Relaxed structures: Fm-3m Al(100) on I-4 ZnAl2Se4(001)

8 cells of Al(100) on 2 of ZnAl2Se4(001), with [010] along [110]; the film is strained by −1.5% and −1.5% in the plane and +1.8% along its normal. The learned potential PET-MAD placed the film on the substrate, for up to three pairs of terminations. DFT then relaxed up to 6 Å on each side of the interface, with the rest of the substrate held and the rest of the film rigid, and the same atoms of each slab alone.

The interface (64 Al, 32 Se and 8 Zn atoms), relaxed in r2SCAN+rVV10:
104
Lattice="5.5429 5.5429 0 -5.5429 5.5429 0 0 0 46.08" pbc="T T F"
Se -1.39 4.227 6.861
Se -4.158 6.855 6.861
Se 1.331 6.907 7.2
Se -1.336 9.724 7.2
Zn -2.77 3.084 8.354
Al -5.259 5.55 8.39
Al -0.287 5.534 8.39
Al 2.771 5.546 8.386
Zn -2.784 8.005 8.356
Se -1.294 1.346 9.809
Se 1.293 4.197 9.806
Se -4.074 4.261 10.032
Se -1.47 6.825 10.03
Al -0.002 8.313 11.192
Al -0.002 2.77 11.311
Se -1.46 4.175 12.492
Se 4.083 4.175 12.492
Se -4.083 6.911 12.492
Se 1.46 6.911 12.492
Zn 0 0 13.927
Al -2.771 2.772 13.927
Al 2.771 2.771 13.927
Zn 0 5.543 13.927
Se -1.368 1.46 15.362
Se 1.368 4.083 15.362
Se -1.368 7.003 15.362
Se 1.368 9.626 15.362
Al -2.772 5.543 16.64
Al 2.771 5.543 16.64
Se 1.312 1.403 17.918
Se -1.312 4.14 17.918
Se 1.312 6.946 17.918
Se -1.312 9.683 17.918
Al 0 0 19.353
Zn -2.771 2.772 19.353
Zn 2.771 2.771 19.353
Al 0 5.543 19.353
Se -4.14 4.231 20.788
Se 1.403 4.231 20.788
Se -1.403 6.855 20.788
Se 4.14 6.855 20.788
Al -0.003 2.773 22.057
Al 0.004 8.31 22.077
Se -1.478 4.181 23.305
Se 4.044 4.186 23.302
Se -4.084 6.903 23.315
Se 1.484 6.871 23.306
Zn 0.048 5.454 24.736
Zn 5.459 5.598 24.724
Al 2.713 2.806 24.764
Al 2.814 8.259 24.751
Se -1.37 6.962 26.079
Se 1.287 9.582 26.056
Se -1.276 1.554 26.217
Se 1.575 4.288 26.222
Al -2.825 5.493 27.33
Al 1.317 4.032 28.748
Al 4.048 6.875 28.748
Al -1.455 4.125 29.157
Al 4.078 4.131 29.155
Al -4.235 6.812 29.159
Al 1.316 6.803 29.157
Al -1.408 6.939 29.176
Al 1.261 9.538 29.154
Al -0.083 2.687 31.051
Al 2.671 2.725 31.116
Al -0.049 5.446 31.136
Al 2.691 5.46 31.081
Al 5.436 5.476 31.134
Al 2.711 8.2 31.114
Al -2.851 5.461 31.181
Al -0.077 8.236 31.208
Al 1.307 4.078 33.138
Al 4.075 6.842 33.136
Al 1.292 1.321 33.174
Al -1.453 4.057 33.174
Al 4.071 4.074 33.201
Al -1.47 6.842 33.165
Al 1.311 6.846 33.201
Al 1.312 9.624 33.167
Al -0.08 2.689 35.241
Al -2.852 5.461 35.241
Al -0.08 5.461 35.241
Al 2.691 5.461 35.241
Al -2.852 8.232 35.241
Al -0.08 8.232 35.241
Al 2.691 8.232 35.241
Al -0.08 11.004 35.241
Al 1.304 1.302 37.28
Al -1.468 4.074 37.28
Al 1.303 4.074 37.28
Al 4.075 4.074 37.28
Al -1.468 6.845 37.28
Al 1.303 6.845 37.28
Al 4.075 6.845 37.28
Al 1.303 9.617 37.28
Al -0.082 2.687 39.332
Al -2.853 5.458 39.332
Al -0.082 5.458 39.332
Al 2.69 5.458 39.332
Al -2.853 8.23 39.332
Al -0.082 8.23 39.332
Al 2.69 8.23 39.332
Al -0.082 11.001 39.332

The slab of I-4 ZnAl2Se4(001) alone (16 Al, 32 Se and 8 Zn atoms), relaxed in r2SCAN+rVV10:
56
Lattice="5.5429 5.5429 0 -5.5429 5.5429 0 0 0 33.6" pbc="T T F"
Se -1.39 4.227 7.071
Se -4.158 6.855 7.07
Se 1.331 6.907 7.409
Se -1.336 9.724 7.41
Zn -2.77 3.084 8.563
Al -5.259 5.55 8.599
Al -0.287 5.534 8.599
Al 2.771 5.546 8.595
Zn -2.784 8.005 8.565
Se -1.294 1.346 10.018
Se 1.293 4.197 10.015
Se -4.074 4.261 10.242
Se -1.47 6.825 10.239
Al -0.002 8.313 11.402
Al -0.002 2.77 11.521
Se -1.46 4.175 12.702
Se 4.083 4.175 12.702
Se -4.083 6.911 12.702
Se 1.46 6.911 12.702
Zn 0 0 14.136
Al -2.771 2.772 14.136
Al 2.771 2.771 14.136
Zn 0 5.543 14.136
Se -1.368 1.46 15.571
Se 1.368 4.083 15.571
Se -1.368 7.003 15.571
Se 1.368 9.626 15.571
Al -2.772 5.543 16.849
Al 2.771 5.543 16.849
Se 1.312 1.403 18.128
Se -1.312 4.14 18.128
Se 1.312 6.946 18.128
Se -1.312 9.683 18.128
Al 0 0 19.562
Zn -2.771 2.772 19.562
Zn 2.771 2.771 19.562
Al 0 5.543 19.562
Se -4.14 4.231 20.997
Se 1.403 4.231 20.997
Se -1.403 6.855 20.997
Se 4.14 6.855 20.997
Al -0.014 2.779 22.279
Al -0.012 8.328 22.276
Se -1.397 4.271 23.532
Se -4.193 6.78 23.536
Se 4.138 4.198 23.622
Se 1.462 7.11 23.756
Al -2.663 8.145 24.855
Zn 0.14 5.338 25.142
Al -2.666 3.059 25.158
Zn -0.005 8.761 25.473
Al 0.405 1.332 25.8
Se 1.378 3.563 26.426
Se -1.261 6.929 26.398
Se -4.017 4.669 26.548
Se 3.744 6.9 26.533

The strained slab of Fm-3m Al(100) alone (48 Al atoms), relaxed in r2SCAN+rVV10:
48
Lattice="5.5429 5.5429 0 -5.5429 5.5429 0 0 0 24" pbc="T T F"
Al -1.467 4.069 6.897
Al 1.305 4.069 6.897
Al -4.238 6.841 6.897
Al -1.467 6.841 6.897
Al 1.305 6.84 6.897
Al 4.076 6.84 6.897
Al -1.466 9.612 6.897
Al 1.305 9.612 6.897
Al -0.081 2.683 8.93
Al -2.852 5.455 8.93
Al -0.081 5.455 8.93
Al 2.691 5.455 8.93
Al -2.852 8.226 8.93
Al -0.081 8.226 8.93
Al 2.691 8.226 8.93
Al -0.081 10.998 8.93
Al -1.466 4.069 10.952
Al 1.305 4.069 10.952
Al -4.238 6.841 10.952
Al -1.466 6.841 10.952
Al 1.305 6.841 10.952
Al 4.077 6.841 10.952
Al -1.466 9.612 10.952
Al 1.305 9.612 10.952
Al -0.08 2.684 13.018
Al -2.852 5.455 13.018
Al -0.08 5.455 13.018
Al 2.691 5.455 13.018
Al -2.852 8.226 13.018
Al -0.08 8.226 13.018
Al 2.691 8.226 13.018
Al -0.08 10.998 13.018
Al -1.468 4.068 15.058
Al 1.304 4.068 15.058
Al -4.239 6.84 15.058
Al -1.468 6.84 15.058
Al 1.304 6.84 15.058
Al 4.075 6.84 15.058
Al -1.468 9.611 15.058
Al 1.304 9.611 15.058
Al -0.082 2.681 17.109
Al -2.853 5.452 17.109
Al -0.082 5.452 17.109
Al 2.69 5.452 17.109
Al -2.853 8.224 17.109
Al -0.082 8.224 17.109
Al 2.69 8.224 17.109
Al -0.082 10.995 17.109
